Relaxed crystal structures

UPdAs (P-3m1), relaxed in r2SCAN:
{"group": "P-3m1", "cell": {"a": 4.363, "c": 7.6}, "sites": [["U", "1a", 0, 0, 0], ["U", "1b", 0, 0, 0.5], ["Pd", "2d", "1/3", "2/3", 0.2357], ["As", "2d", "1/3", "2/3", 0.739]]}

UPtAs (P3m1), relaxed in r2SCAN:
{"group": "P3m1", "cell": {"a": 4.313, "c": 3.893}, "sites": [["U", "1a", 0, 0, 0], ["Pt", "1b", "1/3", "2/3", 0.4528], ["As", "1c", "2/3", "1/3", 0.5381]]}
